Relaxed crystal structures

Zr3Te2 (I4/mmm), relaxed in r2SCAN:
{"group": "I4/mmm", "cell": {"a": 3.766, "c": 18.732}, "sites": [["Zr", "2a", 0, 0, 0], ["Zr", "4e", 0, 0, 0.4048], ["Te", "4e", 0, 0, 0.1621]]}

Tl3Te2 (P-3m1), relaxed in r2SCAN:
{"group": "P-3m1", "cell": {"a": 5.438, "c": 7.194}, "sites": [["Tl", "1a", 0, 0, 0], ["Tl", "2d", "1/3", "2/3", 0.3233], ["Te", "2d", "1/3", "2/3", 0.7743]]}

In3Te2 (R-3m), relaxed in r2SCAN:
{"group": "R-3m", "cell": {"a": 4.377, "c": 27.974}, "sites": [["In", "3a", 0, 0, 0], ["In", "6c", 0, 0, 0.202], ["Te", "6c", 0, 0, 0.4033]]}

Cu3Te2 (P4mm), relaxed in r2SCAN:
{"group": "P4mm", "cell": {"a": 4.049, "c": 5.98}, "sites": [["Cu", "1a", 0, 0, 0], ["Cu", "2c", 0.5, 0, 0.2784], ["Te", "1a", 0, 0, 0.5506], ["Te", "1b", 0.5, 0.5, 0.9834]]}

Ni3Te2 (P21/m), relaxed in r2SCAN:
{"group": "P2_1/m", "cell": {"a": 6.075, "b": 3.787, "c": 7.534, "beta": 91.09}, "sites": [["Ni", "2e", 0.0096, 0.25, 0.3723], ["Ni", "2e", 0.2891, 0.25, 0.6338], ["Ni", "2e", 0.9915, 0.25, 0.8743], ["Te", "2e", 0.714, 0.25, 0.6169], ["Te", "2e", 0.7265, 0.25, 0.1221]]}

Nd3Te2 (Pnma), relaxed in r2SCAN:
{"group": "Pnma", "cell": {"a": 12.283, "b": 4.304, "c": 12.049}, "sites": [["Nd", "4c", 0.0448, 0.25, 0.1246], ["Nd", "4c", 0.2136, 0.25, 0.7953], ["Nd", "4c", 0.3785, 0.25, 0.0654], ["Te", "4c", 0.3061, 0.25, 0.4984], ["Te", "4c", 0.4723, 0.25, 0.8182]]}

Ho3Te2 (Pnma), relaxed in r2SCAN:
{"group": "Pnma", "cell": {"a": 11.803, "b": 4.096, "c": 11.513}, "sites": [["Ho", "4c", 0.0424, 0.25, 0.1235], ["Ho", "4c", 0.2077, 0.25, 0.7963], ["Ho", "4c", 0.377, 0.25, 0.0688], ["Te", "4c", 0.3039, 0.25, 0.5018], ["Te", "4c", 0.4664, 0.25, 0.8218]]}

Cu3Te2 (P21/m), relaxed in r2SCAN:
{"group": "P2_1/m", "cell": {"a": 6.287, "b": 3.999, "c": 7.895, "beta": 90.19}, "sites": [["Cu", "2e", 0.0058, 0.25, 0.3782], ["Cu", "2e", 0.2712, 0.25, 0.6324], ["Cu", "2e", 0.9946, 0.25, 0.8698], ["Te", "2e", 0.7125, 0.25, 0.6261], ["Te", "2e", 0.7293, 0.25, 0.121]]}
